Relaxed point defects in Zn2As2Mg4Te3 (I-4m2)

Each is one defect in a periodic cell, named by the atoms that it adds and removes. Nearby atoms may have rearranged, and its site needn't be the most stable one. Unless it was free, the lattice is the bulk crystal's, which may come from another functional.

One Te vacancy (As18Mg36Te26Zn18), relaxed in r2SCAN+rVV10:
98
Lattice="12.8535 0 0 0 12.8535 0 -19.2802 -19.2802 16.4618" pbc="T T T"
Zn 6.427 2.142 0.007
As 0 2.142 1.414
As 4.285 2.142 1.436
As 8.568 2.142 1.436
As 0 6.424 1.396
As 4.264 6.411 1.362
As 8.59 6.411 1.362
As 0 10.714 1.396
As 4.264 10.727 1.362
As 8.59 10.727 1.362
Mg 4.276 -0.026 3.048
Mg 8.577 -0.026 3.048
Mg 4.276 4.311 3.048
Mg 8.577 4.311 3.048
Mg 0 8.569 3.046
Mg 4.266 8.569 3.014
Mg 8.587 8.569 3.014
Mg 0 -0.005 3.054
Mg 0 4.29 3.054
Te 6.427 -4.284 4.73
Te -2.15 -4.284 4.77
Te 2.15 -4.284 4.77
Te -2.148 -0.03 4.793
Te 2.148 -0.03 4.793
Te 6.427 -0.018 4.769
Te -2.148 4.315 4.793
Te 2.148 4.315 4.793
Te 6.427 4.302 4.769
Mg -6.427 -6.411 6.517
Mg -6.427 -2.158 6.517
Mg -6.427 2.142 6.482
Mg -2.153 2.142 6.489
Mg 2.153 2.142 6.489
Mg -2.183 -6.396 6.552
Mg 2.183 -6.396 6.552
Mg -2.183 -2.173 6.552
Mg 2.183 -2.173 6.552
Te 0 -6.416 8.236
Te 0 -2.153 8.236
Te -8.558 2.142 8.236
Te -4.295 2.142 8.236
Te 0 2.142 8.207
Te -8.525 -6.335 8.317
Te -4.329 -6.335 8.317
Te -8.525 -2.234 8.317
Te -4.329 -2.234 8.317
Mg 0 -8.575 9.943
Mg 0 0.006 9.943
Mg -8.542 -8.549 9.95
Mg -4.312 -8.549 9.95
Mg 0 -4.284 9.985
Mg -8.542 -0.02 9.95
Mg -4.312 -0.02 9.95
Mg -8.169 -4.284 10.225
Mg -4.685 -4.284 10.225
Te -10.587 -4.284 11.643
Te -2.267 -4.284 11.643
Te -6.427 -12.995 11.731
Te -10.706 -12.858 11.664
Te -2.148 -12.858 11.664
Te -10.706 -8.564 11.664
Te -2.148 -8.564 11.664
Te -6.427 -8.427 11.731
Mg -6.427 -15.383 13.201
Mg -6.427 -6.039 13.201
Mg -6.427 -10.711 13.345
Mg -14.984 -15.006 13.378
Mg -10.723 -15.006 13.378
Mg -14.983 -10.711 13.37
Mg -10.724 -10.711 13.37
Mg -14.984 -6.416 13.378
Mg -10.723 -6.416 13.378
As -17.174 -15.034 14.955
As -12.853 -15.012 15.014
As -8.533 -15.034 14.955
As -17.146 -10.711 14.981
As -12.853 -10.711 15.007
As -8.561 -10.711 14.981
As -17.174 -6.388 14.955
As -12.853 -6.411 15.014
As -8.533 -6.388 14.955
Zn -17.141 -17.138 16.443
Zn -8.566 -17.138 16.443
Zn -15.032 -15.042 16.42
Zn -10.675 -15.042 16.42
Zn -6.427 -14.991 16.403
Zn -17.167 -12.865 16.39
Zn -12.853 -12.869 16.421
Zn -8.54 -12.865 16.39
Zn -15.006 -10.711 16.417
Zn -10.701 -10.711 16.417
Zn -6.427 -10.711 16.432
Zn -17.167 -8.557 16.39
Zn -12.853 -8.554 16.421
Zn -8.54 -8.557 16.39
Zn -15.032 -6.38 16.42
Zn -10.675 -6.38 16.42
Zn -6.427 -6.431 16.403
